Relaxed point defects in ZnGa2TeS3 (P1)

Each is one defect in a periodic cell, named by the atoms that it adds and removes. Nearby atoms may have rearranged, and its site needn't be the most stable one. Unless it was free, the lattice is the bulk crystal's, which may come from another functional.

Zn in place of one S atom (Ga14S20Te7Zn8, charge +1, atomic moments summing to 0.6 μB), relaxed in r2SCAN:
49
Lattice="2.831 8.326 5.4417 -8.3772 2.6534 5.569 -0.2855 -5.3536 10.7281" pbc="T T T"
Ga -0.048 2.806 2.715
S -1.391 1.485 4.023
S 1.314 4.196 4.074
Ga -0.059 0.114 5.3
Zn -2.893 2.732 5.367
Ga 0.031 5.647 5.458
S 1.397 6.963 6.739
S -4.257 1.413 6.793
Te -1.363 -1.471 6.874
Te -6.751 3.948 7.042
Te -1.601 4.349 6.983
Ga -2.971 0.101 8.157
Ga -3.285 5.978 8.348
Zn -5.067 7.698 8.311
S 1.308 4.235 9.334
S -4.301 -1.327 9.409
S -1.599 1.486 9.379
S -7.174 1.392 9.495
S -4.216 4.155 9.548
S -1.494 6.976 9.535
S -4.112 9.617 9.607
Zn -0.316 -0.066 10.551
Ga -2.952 -2.64 10.72
Zn -5.785 -0.036 10.748
Zn -0.127 5.521 10.728
Ga -2.848 2.832 10.796
Zn -5.677 5.333 10.928
Ga -2.655 8.318 10.949
S -1.647 -1.283 12.047
S -7.201 -1.389 12.099
Te 1.382 1.326 12.091
S -1.438 4.133 12.097
S -7.198 4.154 12.239
Te -4.206 1.263 12.371
Te -4.084 6.766 12.452
Ga -5.926 -2.66 13.509
Ga -5.913 2.798 13.549
Ga -0.143 2.931 13.528
Ga -5.704 8.326 13.716
S -1.523 1.518 14.685
S -4.585 -1.333 14.75
S -7.197 1.385 14.8
S -4.503 4.19 14.779
S 1.17 4.324 14.776
Zn -2.799 3.101 15.77
Zn 2.498 2.947 16.131
Ga -5.67 0.245 16.174
Ga -5.631 5.638 16.165
Te -1.458 4.048 17.723

Zn in place of one S atom (Ga14S20Te7Zn8, charge +3, atomic moments summing to 0.5 μB), relaxed in r2SCAN:
49
Lattice="2.831 8.326 5.4417 -8.3772 2.6534 5.569 -0.2855 -5.3536 10.7281" pbc="T T T"
Ga 0.232 3.244 2.486
S 1.356 4.291 4.1
Ga -0.074 0.105 5.204
Ga -0.034 5.612 5.389
Zn -3.271 3.033 5.76
S 1.451 6.893 6.786
Te -1.336 -1.39 6.919
S -4.339 1.38 6.854
Te -1.224 3.971 6.996
Te -6.797 3.967 7.148
Ga -2.951 0.145 8.231
Ga -2.876 5.575 8.219
Zn 0.029 7.992 8.205
S -4.283 -1.274 9.448
S -1.603 1.575 9.416
S 1.347 4.252 9.419
S -7.09 1.376 9.491
S -4.171 4.213 9.505
S -1.471 6.928 9.587
S -4.147 9.708 9.615
Zn -0.32 -5.295 10.669
Ga -2.824 -2.48 10.693
Zn -0.211 0.228 10.684
Zn -5.74 -0.004 10.831
Ga -2.84 2.893 10.85
Zn -5.682 5.383 10.885
Zn -0.034 5.445 10.896
Ga -2.806 8.411 10.94
S -1.672 -1.079 12.115
S -7.192 -1.302 12.176
S -7.154 4.12 12.154
S -1.537 4.253 12.188
Te 1.392 1.426 12.349
Te -4.199 1.357 12.421
Te -4.048 6.721 12.44
Ga -5.868 2.914 13.633
Ga -0.232 3.011 13.581
Ga -6.015 -2.459 13.728
Ga -5.592 8.245 13.825
S -1.584 1.626 14.846
S 1.17 4.397 14.815
S -4.567 -1.101 14.875
S -7.193 1.518 14.928
S -4.46 4.273 14.888
Zn -3.145 2.813 16.129
Ga -5.82 0.29 16.257
Ga -5.663 5.618 16.323
S -4.445 1.561 17.612
Te -1.574 4.411 17.672

Zn in place of one S atom (Ga14S20Te7Zn8, charge -1, atomic moments summing to 0.6 μB), relaxed in r2SCAN:
49
Lattice="2.831 8.326 5.4417 -8.3772 2.6534 5.569 -0.2855 -5.3536 10.7281" pbc="T T T"
Ga -0.344 3.036 2.781
Zn -1.696 1.485 3.944
S 1.296 4.299 3.973
Ga -0.259 0.026 5.205
Ga 0.094 5.61 5.407
Zn -3.139 2.725 5.517
S 1.411 6.941 6.777
S -4.453 1.347 6.89
Te -1.278 4.009 6.931
Te -1.368 -1.554 7.038
Te -6.921 4.096 7.109
Ga -3.041 0.058 8.161
Ga -2.867 5.593 8.239
S -1.676 1.548 9.296
S -4.37 -1.358 9.417
S 1.335 4.249 9.413
S -7.158 1.288 9.532
S -4.224 4.207 9.467
S -1.501 6.953 9.527
S -4.107 9.676 9.583
Zn -0.197 0.216 10.522
Ga -2.909 -2.536 10.725
Zn -5.773 -0.057 10.801
Ga -2.88 2.865 10.76
Zn -5.823 5.42 10.793
Zn -0.108 5.526 10.824
Ga -2.797 8.31 10.897
Zn -5.557 10.937 10.996
S -1.607 -1.049 11.822
S -7.152 4.055 12.135
S -1.552 4.186 12.114
S -7.161 -1.375 12.183
Te 1.362 1.405 12.27
Te -4.164 1.314 12.379
Te -4.156 6.687 12.387
Ga -5.784 2.943 13.574
Ga -0.262 2.963 13.565
Ga -5.888 -2.567 13.667
Ga -5.678 8.285 13.73
S -7.101 1.554 14.848
S -4.603 -1.123 14.899
S -1.58 1.587 14.858
S -4.388 4.254 14.929
S 1.105 4.282 14.858
Zn -3.009 2.835 16.244
Ga -5.852 0.251 16.267
Ga -5.659 5.62 16.293
S -4.435 1.554 17.588
Te -1.325 4.223 17.883

Zn in place of one Te atom (Ga14S21Te6Zn8, charge +2), relaxed in r2SCAN:
49
Lattice="2.831 8.326 5.4417 -8.3772 2.6534 5.569 -0.2855 -5.3536 10.7281" pbc="T T T"
Ga 0.288 2.49 2.702
S -1.386 1.436 4.022
S 1.314 4.207 3.997
Ga -0.012 5.55 5.326
Ga -0.125 0.184 5.409
Zn -2.839 2.682 5.409
S 1.273 6.972 6.711
S -4.453 1.554 6.851
Te -1.485 -1.374 6.953
Te -1.299 4.041 7.007
Ga -3.092 0.203 8.23
Zn -6.257 3.342 8.172
Ga -2.92 5.639 8.227
S -1.643 1.498 9.447
S 1.302 4.389 9.407
S -4.32 -1.281 9.483
S -7.191 1.489 9.52
S -4.339 4.216 9.476
S -1.609 7.021 9.518
S -4.14 9.757 9.589
Zn -0.269 0.028 10.722
Ga -2.931 -2.613 10.776
Zn -5.805 -0.034 10.805
Ga -2.906 2.848 10.804
Zn -0.21 5.594 10.772
Ga -2.842 8.407 10.916
Zn -5.761 5.551 10.95
S -1.385 -1.518 12.052
S -7.285 -1.266 12.146
S -1.65 4.267 12.095
Te 1.299 1.439 12.273
S -7.132 4.166 12.266
Te -4.208 1.293 12.391
Te -4.093 6.819 12.518
Ga -5.992 -2.522 13.532
Ga -0.377 2.981 13.505
Ga -5.813 2.918 13.632
Ga -5.763 8.399 13.68
S 1.049 4.341 14.731
S -1.662 1.579 14.817
S -4.581 -1.271 14.91
S -7.147 1.443 14.858
S -4.48 4.287 14.906
Zn 2.145 2.639 15.781
Ga -5.487 0.45 15.962
Zn -3.058 2.921 16.177
Ga -5.757 5.671 16.268
S -4.53 1.596 17.602
Te -1.496 4.204 17.817

Zn in place of one Te atom (Ga14S21Te6Zn8, charge -2), relaxed in r2SCAN:
49
Lattice="2.831 8.326 5.4417 -8.3772 2.6534 5.569 -0.2855 -5.3536 10.7281" pbc="T T T"
Ga 0.157 2.591 2.842
S 1.243 4.295 4.116
S -1.489 1.446 4.161
Ga -0.108 0.152 5.387
Zn -2.976 2.719 5.416
Ga -0.008 5.614 5.467
S -4.423 1.451 6.816
S 1.279 6.973 6.769
Zn -6.978 3.906 6.928
Te -1.414 -1.431 6.991
Te -1.363 4.042 7.023
Ga -3.076 0.169 8.18
Ga -2.923 5.696 8.257
S -1.677 1.497 9.436
S 1.332 4.323 9.429
S -4.13 9.594 9.427
S -4.323 -1.281 9.458
S -7.219 1.463 9.522
S -4.31 4.264 9.461
S -1.523 6.996 9.552
Ga -2.874 -2.592 10.746
Zn -0.25 0.012 10.668
Zn -5.838 -0.008 10.784
Ga -2.941 2.921 10.767
Zn -0.154 5.562 10.801
Zn -5.767 5.516 10.885
Ga -2.825 8.406 10.857
Zn -5.48 10.876 11.047
S -1.508 -1.355 12.055
S -1.588 4.23 12.108
S -7.202 -1.35 12.159
Te 1.314 1.409 12.272
S -7.099 4.12 12.259
Te -4.207 1.323 12.365
Te -4.124 6.832 12.471
Ga -5.878 -2.59 13.611
Ga -0.295 2.974 13.57
Ga -5.84 2.849 13.712
Ga -5.77 8.417 13.712
S -4.482 -1.215 14.772
S -1.628 1.567 14.817
S 1.101 4.275 14.806
S -4.447 4.27 14.898
S -7.093 1.445 14.956
Zn -3.025 2.868 16.189
Ga -5.701 5.624 16.295
Ga -5.793 -0.023 16.449
S -4.397 1.593 17.538
Te -1.43 4.2 17.75

Zn in place of one Te atom (Ga14S21Te6Zn8, charge -4), loosely relaxed in r2SCAN:
49
Lattice="2.831 8.326 5.4417 -8.3772 2.6534 5.569 -0.2855 -5.3536 10.7281" pbc="T T T"
Ga 0.042 2.763 2.662
S -1.487 1.457 4.086
S 1.09 4.392 4.11
Ga -0.11 0.13 5.292
Zn -2.98 2.677 5.392
Ga -0.061 5.666 5.559
Zn -8.03 2.578 5.955
Te -1.382 -1.506 6.847
S -4.342 1.287 6.768
S 1.341 6.943 6.855
Te -1.445 4.038 7.048
Zn -6.7 4.04 7.222
Ga -2.975 0.052 8.174
Ga -3.215 5.589 8.162
S -4.98 4.298 8.907
S -1.629 1.388 9.346
S -4.32 -1.338 9.442
S 1.313 4.235 9.429
S -7.195 1.338 9.518
S -1.68 6.812 9.488
S -4.107 9.623 9.519
S -1.462 -4.008 9.626
Ga -2.842 3.369 10.533
Zn -0.281 0.055 10.638
Zn -5.903 5.511 10.669
Ga -2.864 -2.576 10.766
Zn -5.727 0.003 10.841
Zn -0.233 5.459 10.816
Ga -2.804 8.305 10.828
S -7.147 -1.396 12.149
S -1.672 -1.174 12.077
S -7.159 4.147 12.155
Te 1.36 1.39 12.303
Te -4.155 1.479 12.264
Te -4.181 6.7 12.344
S -1.343 4.301 12.455
Ga -5.859 -2.625 13.63
Ga -5.827 2.887 13.579
Ga -0.024 3.075 13.743
Ga -5.747 8.288 13.726
S -4.497 -1.232 14.776
S -7.13 1.535 14.847
S -1.515 1.66 14.836
S -4.458 4.307 14.841
Zn -3.01 2.924 16.086
Ga -5.94 0.085 16.326
Ga -5.685 5.587 16.307
S -4.404 1.639 17.366
Te -1.429 4.17 17.746

Zn in place of one Te atom (Ga14S21Te6Zn8, charge +1, atomic moments summing to 0.6 μB), loosely relaxed in r2SCAN:
49
Lattice="2.831 8.326 5.4417 -8.3772 2.6534 5.569 -0.2855 -5.3536 10.7281" pbc="T T T"
Ga 0.123 2.619 2.795
S -1.425 1.418 4.059
S 1.296 4.221 4.06
Ga -0.072 0.162 5.378
Zn -2.884 2.732 5.369
Ga -0.035 5.581 5.373
S 1.292 6.998 6.712
S -4.384 1.52 6.814
Te -1.413 -1.409 6.946
Te -1.313 4.051 7.022
Zn -6.187 3.785 7.77
Ga -3.034 0.186 8.189
Ga -2.914 5.695 8.25
S -4.311 -1.274 9.431
S -1.634 1.496 9.444
S -7.145 1.593 9.404
S 1.343 4.4 9.397
S -4.354 4.252 9.456
S -1.554 7.03 9.536
S -4.102 9.795 9.589
Zn -5.813 0.021 10.717
Zn -0.24 0.004 10.699
Ga -2.965 -2.609 10.766
Ga -2.935 2.844 10.784
Zn -0.169 5.582 10.787
Ga -2.805 8.418 10.904
Zn -5.788 5.492 10.989
S -1.473 -1.446 12.065
S -7.23 -1.28 12.093
S -1.646 4.256 12.074
Te 1.308 1.455 12.273
S -7.115 4.079 12.322
Te -4.218 1.267 12.372
Te -4.101 6.836 12.489
Ga -5.911 -2.475 13.55
Ga -0.38 2.981 13.503
Ga -5.722 8.444 13.689
Ga -5.856 2.759 13.752
S 1.046 4.351 14.728
S -1.664 1.575 14.81
S -4.528 -1.188 14.851
S -4.49 4.233 14.885
S -7.154 1.317 15.009
Zn 2.159 2.641 15.761
Zn -3.12 2.845 16.194
Ga -5.716 5.653 16.247
Ga -5.8 -0.022 16.437
S -4.509 1.554 17.6
Te -1.515 4.192 17.778

Zn in place of one Te atom (Ga14S21Te6Zn8, charge -1, atomic moments summing to 0.6 μB), relaxed in r2SCAN:
49
Lattice="2.831 8.326 5.4417 -8.3772 2.6534 5.569 -0.2855 -5.3536 10.7281" pbc="T T T"
Ga -0.007 2.563 2.821
S 1.218 4.201 4.051
S -1.525 1.401 4.165
Ga -0.099 0.132 5.392
Zn -2.953 2.738 5.44
Ga 0.023 5.589 5.414
Zn 2.774 8.251 5.436
S -4.401 1.467 6.836
S 1.315 6.96 6.756
Te -1.421 -1.433 6.994
Zn -6.935 4.013 6.957
Te -1.321 4.06 7.025
Ga -3.052 0.183 8.203
Ga -2.925 5.677 8.257
S -4.333 -1.272 9.447
S 1.335 4.324 9.437
S -7.203 1.473 9.507
S -1.637 1.492 9.457
S -4.298 4.24 9.461
S -1.543 7.012 9.541
S -4.115 9.725 9.552
Zn -0.235 -0.008 10.699
Ga -2.94 -2.583 10.761
Zn -5.831 0.004 10.781
Ga -2.909 2.914 10.777
Zn -0.158 5.576 10.795
Zn -5.764 5.489 10.875
Ga -2.802 8.411 10.892
S -1.561 -1.354 12.077
S -1.565 4.233 12.123
S -7.198 -1.335 12.161
Te 1.343 1.397 12.296
S -7.108 4.118 12.255
Te -4.207 1.337 12.363
Te -4.125 6.818 12.463
Ga -5.861 -2.549 13.605
Ga -0.275 2.966 13.568
Ga -5.84 2.855 13.703
Ga -5.747 8.396 13.733
S -4.417 -1.194 14.745
S -1.608 1.563 14.814
S 1.103 4.317 14.827
S -7.088 1.427 14.948
S -4.448 4.267 14.895
Zn -3.066 2.833 16.174
Ga -5.759 -0.045 16.331
Ga -5.693 5.623 16.299
S -4.437 1.539 17.528
Te -1.472 4.174 17.752

Zn in place of one Te atom (Ga14S21Te6Zn8, charge -3, atomic moments summing to 0.6 μB), loosely relaxed in r2SCAN:
49
Lattice="2.831 8.326 5.4417 -8.3772 2.6534 5.569 -0.2855 -5.3536 10.7281" pbc="T T T"
Ga -0.011 2.657 2.771
S -1.509 1.407 4.122
S 1.067 4.336 4.118
Ga -0.09 0.109 5.332
Zn -2.959 2.686 5.427
Ga -0.06 5.683 5.534
Zn -8.153 2.733 5.89
S -4.337 1.333 6.812
S 1.359 6.975 6.822
Te -1.404 -1.52 6.856
Te -1.437 4.073 7.075
Zn -6.66 4.111 7.239
Ga -2.963 0.06 8.189
Ga -3.202 5.651 8.166
S -4.944 4.374 8.959
S -4.315 -1.335 9.44
S -1.557 1.337 9.379
S 1.315 4.262 9.411
S -7.192 1.382 9.496
S -1.703 6.869 9.498
S -4.102 9.745 9.599
Ga -2.856 3.211 10.485
Zn -0.215 -0.022 10.674
Zn -5.897 5.523 10.746
Ga -2.886 -2.579 10.775
Zn -5.743 0.006 10.818
Zn -0.241 5.483 10.778
Ga -2.811 8.36 10.862
S -7.153 -1.382 12.129
S -1.603 -1.268 12.102
S -7.153 4.122 12.202
Te -4.135 1.431 12.257
Te 1.381 1.385 12.313
S -1.425 4.239 12.304
Te -4.166 6.732 12.366
Ga -5.849 -2.587 13.612
Ga -5.816 2.834 13.594
Ga -0.101 3.056 13.669
Ga -5.746 8.317 13.718
S -4.425 -1.222 14.748
S -1.548 1.656 14.821
S -4.478 4.304 14.816
S -7.1 1.44 14.858
S 1.293 4.336 14.994
Zn -3.035 2.936 16.068
Ga -5.818 0.013 16.27
Ga -5.698 5.592 16.289
S -4.429 1.644 17.351
Te -1.453 4.163 17.743

Zn in place of one Ga atom (Ga13S21Te7Zn8, charge -1), loosely relaxed in r2SCAN:
49
Lattice="2.831 8.326 5.4417 -8.3772 2.6534 5.569 -0.2855 -5.3536 10.7281" pbc="T T T"
Ga -0.136 2.874 2.798
S -1.444 1.485 3.999
S 1.28 4.238 4.019
Zn -0.049 0.16 5.318
Zn -2.894 2.686 5.357
Ga 0.049 5.606 5.417
S 1.377 6.948 6.736
S -4.306 1.394 6.752
Te -1.4 -1.432 6.912
Te -1.306 4.036 6.976
Te -6.866 3.964 7.088
Ga -3.01 0.103 8.155
Ga -2.914 5.609 8.257
S -4.343 -1.285 9.44
S -1.655 1.499 9.418
S 1.315 4.293 9.405
S -7.174 1.384 9.502
S -4.24 4.2 9.505
S -1.542 6.979 9.494
S -4.145 9.674 9.561
Ga -2.981 -2.588 10.741
Zn -0.261 0.091 10.679
Zn -5.833 -0.004 10.774
Ga -2.89 2.87 10.812
Zn -0.145 5.574 10.798
Zn -5.745 5.44 10.887
Ga -2.783 8.364 10.879
S -1.655 -1.228 12.04
S -1.558 4.214 12.13
S -7.213 -1.342 12.166
Te 1.347 1.41 12.288
S -7.112 4.175 12.259
Te -4.224 1.322 12.397
Te -4.109 6.782 12.434
Ga -5.939 -2.587 13.602
Ga -5.839 2.935 13.636
Ga -0.278 2.971 13.567
Ga -5.699 8.356 13.747
S -4.575 -1.212 14.849
S -1.602 1.563 14.827
S 1.094 4.334 14.818
S -7.15 1.496 14.899
S -4.445 4.262 14.918
Zn 2.474 2.922 16.103
Ga -5.827 0.169 16.224
Zn -3.084 2.83 16.184
Ga -5.705 5.643 16.284
S -4.48 1.504 17.545
Te -1.488 4.169 17.77

Ga in place of one S atom (Ga15S20Te7Zn7, charge +1), loosely relaxed in r2SCAN:
49
Lattice="2.831 8.326 5.4417 -8.3772 2.6534 5.569 -0.2855 -5.3536 10.7281" pbc="T T T"
Ga -0.101 2.872 2.79
S -1.474 1.506 4.03
S 1.253 4.235 4.092
Ga -0.122 0.152 5.312
Zn -2.946 2.749 5.431
Ga 0.046 5.639 5.493
S 1.385 6.997 6.777
Te -1.4 -1.433 6.908
S -4.301 1.466 6.881
Te -1.568 4.328 7.014
Te -6.752 4.06 7.085
Ga -2.995 0.133 8.207
Ga -3.049 5.895 8.59
S -4.321 -1.326 9.429
S -1.597 1.502 9.425
S 1.285 4.258 9.366
S -7.206 1.436 9.523
S -4.13 9.656 9.621
S -4.197 4.204 9.66
S -1.438 7.06 9.68
Zn -0.292 -0.024 10.616
Ga -2.979 -2.658 10.733
Zn -5.815 -0.034 10.756
Zn -0.12 5.502 10.808
Ga -2.833 2.821 10.862
Zn -5.743 5.439 10.942
Ga -2.735 8.422 11.005
Zn -5.538 10.943 11.009
S -1.685 -1.277 12.048
S -7.227 -1.402 12.097
Te 1.5 1.213 12.191
S -1.405 4.091 12.163
S -7.242 4.192 12.229
Te -4.241 1.279 12.391
Te -4.101 6.791 12.492
Ga -5.952 2.845 13.523
Ga -5.974 -2.63 13.58
Ga -0.108 2.878 13.592
Ga -5.726 8.357 13.752
S -7.306 1.417 14.696
S -1.529 1.502 14.72
S -4.528 4.22 14.748
S -4.593 -1.265 14.781
S 1.178 4.308 14.818
Zn -2.896 3.042 15.776
Ga -5.817 0.292 16.001
Ga -5.688 5.608 16.192
Te -1.554 4.053 17.739
Ga -4.875 1.699 17.806

Ga in place of one S atom (Ga15S20Te7Zn7, charge +3), relaxed in r2SCAN:
49
Lattice="2.831 8.326 5.4417 -8.3772 2.6534 5.569 -0.2855 -5.3536 10.7281" pbc="T T T"
Ga -0.061 2.848 2.745
S -1.385 1.524 4.047
S 1.341 4.219 4.114
Ga -0.065 0.128 5.336
Zn -2.929 2.708 5.387
Zn 2.728 8.256 5.437
Ga 0.022 5.715 5.478
S -4.273 1.431 6.82
S 1.378 6.976 6.799
Te -1.374 -1.457 6.885
Te -1.635 4.37 6.949
Te -6.745 3.889 7.126
Ga -2.959 0.12 8.178
Ga -5.072 7.71 8.375
Ga -3.192 5.894 8.462
S 1.287 4.233 9.329
S -4.289 -1.317 9.415
S -1.579 1.529 9.377
S -7.18 1.428 9.511
S -4.231 4.172 9.592
S -1.503 7.007 9.552
S -4.127 9.604 9.622
Zn -0.374 -0.003 10.62
Ga -2.939 -2.615 10.724
Zn -5.773 -0.02 10.731
Zn -0.113 5.522 10.737
Ga -2.815 2.839 10.822
Zn -5.677 5.339 11.007
Ga -2.662 8.314 11.009
S -7.216 -1.367 12.09
S -1.65 -1.265 12.084
Te 1.388 1.353 12.097
S -1.423 4.154 12.116
S -7.207 4.165 12.285
Te -4.177 1.25 12.364
Te -4.075 6.767 12.502
Ga -5.955 -2.726 13.391
Ga -5.828 2.831 13.506
Ga -0.12 2.977 13.554
Ga -5.701 8.333 13.758
S -4.653 -1.351 14.696
S -1.504 1.535 14.664
S -7.204 1.497 14.834
S -4.479 4.208 14.782
S 1.216 4.346 14.807
Zn -2.724 3.172 15.711
Ga -6.244 -0.223 15.798
Ga -5.622 5.663 16.138
Te -1.415 4.03 17.723

Ga in place of one S atom (Ga15S20Te7Zn7, charge -1), relaxed in r2SCAN:
49
Lattice="2.831 8.326 5.4417 -8.3772 2.6534 5.569 -0.2855 -5.3536 10.7281" pbc="T T T"
Ga -0.254 2.961 2.756
S 1.303 4.285 3.969
Ga -1.701 1.607 4.117
Ga -0.162 0.032 5.166
Ga 0.08 5.592 5.398
Zn -3.259 2.651 5.515
S 1.41 6.92 6.765
Te -1.33 4.031 6.918
Te -1.383 -1.508 6.975
S -4.542 1.35 6.98
Te -6.891 4.069 7.078
Ga -3.046 0.075 8.15
Ga -2.874 5.616 8.244
S -1.677 1.548 9.304
S -4.34 -1.371 9.412
S 1.327 4.239 9.402
S -7.137 1.258 9.52
S -4.224 4.209 9.46
S -1.505 6.981 9.528
S -4.102 9.671 9.576
Zn -0.223 0.22 10.548
Ga -2.895 -2.549 10.726
Zn -5.748 -0.086 10.8
Ga -2.878 2.876 10.757
Zn -5.804 5.422 10.788
Zn -0.12 5.53 10.797
Ga -2.801 8.319 10.919
Zn -5.565 10.914 10.981
S -1.591 -1.092 11.869
S -7.126 4.059 12.133
S -1.545 4.194 12.113
S -7.163 -1.378 12.173
Te 1.355 1.414 12.277
Te -4.158 1.318 12.374
Te -4.148 6.673 12.396
Ga -5.78 2.939 13.586
Ga -0.258 2.975 13.568
Ga -5.887 -2.559 13.665
Ga -5.683 8.266 13.721
S 1.129 4.294 14.843
S -4.621 -1.105 14.901
S -7.129 1.574 14.852
S -1.576 1.591 14.85
S -4.385 4.255 14.925
Ga -5.859 0.271 16.245
Zn -3.002 2.838 16.24
Ga -5.664 5.618 16.288
S -4.44 1.565 17.576
Te -1.329 4.228 17.876

Ga in place of one S atom (Ga15S20Te7Zn7, charge -3), loosely relaxed in r2SCAN:
49
Lattice="2.831 8.326 5.4417 -8.3772 2.6534 5.569 -0.2855 -5.3536 10.7281" pbc="T T T"
Ga -0.092 2.636 2.777
S 1.25 4.168 3.882
S -1.555 1.549 4.135
Ga 0.019 0.271 5.322
Ga -0.014 5.515 5.268
Zn -3.037 2.832 5.379
S 1.243 6.823 6.584
S -4.285 1.348 6.763
Te -1.371 -1.37 6.911
Te -1.342 4.051 6.944
Te -6.884 3.377 7.513
Ga -3.003 0.097 8.203
Ga -2.878 5.707 8.206
Ga -7.079 1.553 9.446
S 1.251 4.203 9.418
S -4.247 -1.354 9.475
S -1.686 1.535 9.461
S -4.164 4.254 9.492
S -1.473 6.982 9.511
S -4.08 9.658 9.539
Zn -0.2 0.15 10.636
Ga -2.864 -2.646 10.736
Zn -5.67 0.099 10.667
Zn -5.696 5.524 10.796
Zn -0.089 5.566 10.793
Ga -2.876 2.932 10.867
Ga -2.764 8.327 10.88
Zn -5.579 10.776 11.019
S -1.491 -1.343 12.007
S -7.113 -1.29 12.104
S -1.493 4.254 12.178
Te 1.403 1.419 12.292
S -7.117 4.426 12.259
Te -4.153 6.813 12.406
Te -4.183 1.411 12.466
Ga -5.884 -2.546 13.586
Ga -0.2 2.973 13.579
Ga -5.826 3.118 13.586
Ga -5.813 8.459 13.799
S -7.175 1.763 14.722
S -1.605 1.586 14.752
S 1.233 4.278 14.842
S -4.681 -1.153 14.88
S -4.378 4.338 14.917
Zn -3.085 2.819 16.19
Ga -5.654 5.695 16.289
Ga -6.287 0.158 16.382
S -4.446 1.541 17.539
Te -1.444 4.168 17.75

Ga in place of one S atom (Ga15S20Te7Zn7, charge +2, atomic moments summing to 0.6 μB), relaxed in r2SCAN:
49
Lattice="2.831 8.326 5.4417 -8.3772 2.6534 5.569 -0.2855 -5.3536 10.7281" pbc="T T T"
Ga -0.062 2.809 2.699
S -1.391 1.504 4.026
S 1.327 4.204 4.09
Ga -0.064 0.124 5.304
Zn -2.929 2.704 5.354
Ga 0.029 5.698 5.473
S -4.276 1.425 6.81
S 1.386 6.975 6.774
Te -1.377 -1.457 6.87
Te -6.756 3.942 7.048
Te -1.606 4.338 6.959
Ga -2.977 0.108 8.165
Ga -5.069 7.68 8.337
Ga -3.186 5.879 8.445
S 1.295 4.222 9.338
S -4.31 -1.319 9.412
S -1.596 1.498 9.38
S -7.18 1.402 9.5
S -4.236 4.153 9.568
S -1.506 7.003 9.553
S -4.136 9.612 9.619
Zn -0.333 -0.078 10.544
Ga -2.967 -2.618 10.73
Zn -5.788 -0.028 10.747
Zn -0.115 5.516 10.732
Ga -2.841 2.815 10.817
Zn -5.679 5.328 10.977
Ga -2.68 8.326 10.994
S -7.22 -1.365 12.109
S -1.66 -1.262 12.06
Te 1.369 1.332 12.095
S -1.432 4.132 12.095
S -7.219 4.165 12.255
Te -4.216 1.267 12.381
Te -4.085 6.757 12.482
Ga -5.94 -2.648 13.486
Ga -5.924 2.805 13.55
Ga -0.154 2.959 13.563
Ga -5.709 8.325 13.742
S -1.532 1.522 14.685
S -4.61 -1.332 14.753
S -7.22 1.385 14.786
S -4.512 4.194 14.779
S 1.168 4.347 14.789
Zn -2.801 3.118 15.76
Ga -5.724 0.225 16.143
Zn 2.456 2.96 16.151
Ga -5.613 5.652 16.163
Te -1.469 4.056 17.726

Ga in place of one Te atom (Ga15S21Te6Zn7, charge +1), relaxed in r2SCAN:
49
Lattice="2.831 8.326 5.4417 -8.3772 2.6534 5.569 -0.2855 -5.3536 10.7281" pbc="T T T"
Ga 0.045 2.611 2.94
S -1.467 1.381 4.123
S 1.229 4.254 4.121
Ga -0.073 0.102 5.396
Zn -2.904 2.722 5.411
Ga -0.063 5.632 5.431
S 1.301 7.017 6.747
S -4.358 1.482 6.836
Te -1.414 -1.462 6.963
Te -1.334 4.065 7.046
Ga -6.25 4.212 7.631
Ga -3.025 0.14 8.189
Ga -2.92 5.74 8.238
S -7.175 1.524 9.442
S -1.622 1.464 9.435
S -4.414 4.306 9.399
S 1.319 4.352 9.397
S -4.312 -1.293 9.45
S -1.554 7.031 9.548
S -4.064 9.824 9.628
Zn -5.832 0.006 10.724
Zn -0.212 -0.033 10.713
Ga -2.95 2.814 10.738
Ga -2.961 -2.627 10.775
Zn -0.179 5.553 10.779
Ga -2.792 8.412 10.932
Zn -5.814 5.52 11.003
S -1.673 4.228 12.041
S -1.438 -1.5 12.063
S -7.224 -1.299 12.112
Te -4.214 1.27 12.346
Te 1.318 1.429 12.28
S -7.132 4.078 12.31
Te -4.105 6.828 12.497
Ga -5.88 -2.483 13.545
Ga -0.396 2.958 13.476
Ga -5.844 2.778 13.719
Ga -5.738 8.413 13.717
S 1.022 4.316 14.725
S -4.42 -1.195 14.767
S -1.677 1.571 14.801
S -4.495 4.252 14.87
S -7.099 1.319 14.991
Zn 2.143 2.603 15.747
Zn -3.088 2.892 16.156
Ga -5.643 -0.001 16.319
Ga -5.717 5.643 16.26
S -4.47 1.613 17.555
Te -1.494 4.17 17.785

Ga in place of one Te atom (Ga15S21Te6Zn7, charge +3), relaxed in r2SCAN:
49
Lattice="2.831 8.326 5.4417 -8.3772 2.6534 5.569 -0.2855 -5.3536 10.7281" pbc="T T T"
Ga -0.387 3.111 3.039
S -1.451 1.417 4.009
S 1.26 4.251 4.019
Ga -0.036 0.167 5.364
Ga -0.03 5.667 5.426
Zn -2.891 2.707 5.451
S 1.315 7.028 6.742
S -4.348 1.42 6.799
Te -1.407 -1.414 6.883
Te -1.284 4.042 7.006
Ga -6.01 3.275 7.663
Ga -2.983 0.131 8.226
Ga -2.91 5.631 8.238
S -4.336 -1.294 9.397
S -7.137 1.536 9.422
S -1.608 1.52 9.406
S 1.334 4.376 9.375
S -4.325 4.192 9.455
S -1.57 7.008 9.485
S -4.12 9.775 9.593
Ga -3.039 -2.654 10.718
Zn -5.783 -0.012 10.739
Zn -0.183 0.129 10.674
Zn -0.183 5.563 10.743
Ga -2.888 2.833 10.796
Zn -5.769 5.484 10.922
Ga -2.835 8.357 10.859
S -1.539 -1.358 11.946
S -7.237 -1.266 12.101
S -1.628 4.261 12.075
Te 1.344 1.465 12.284
S -7.135 4.156 12.268
Te -4.21 1.282 12.368
Te -4.108 6.794 12.457
Ga -5.971 -2.521 13.515
Ga -0.361 2.992 13.496
Ga -5.819 2.869 13.641
Ga -5.724 8.395 13.669
S 1.059 4.366 14.73
S -1.656 1.577 14.803
S -4.555 -1.259 14.883
S -7.17 1.4 14.887
S -4.476 4.263 14.875
Zn 2.173 2.671 15.784
Ga -5.565 0.348 16.055
Zn -3.1 2.884 16.159
Ga -5.715 5.672 16.24
S -4.532 1.564 17.612
Te -1.511 4.168 17.799
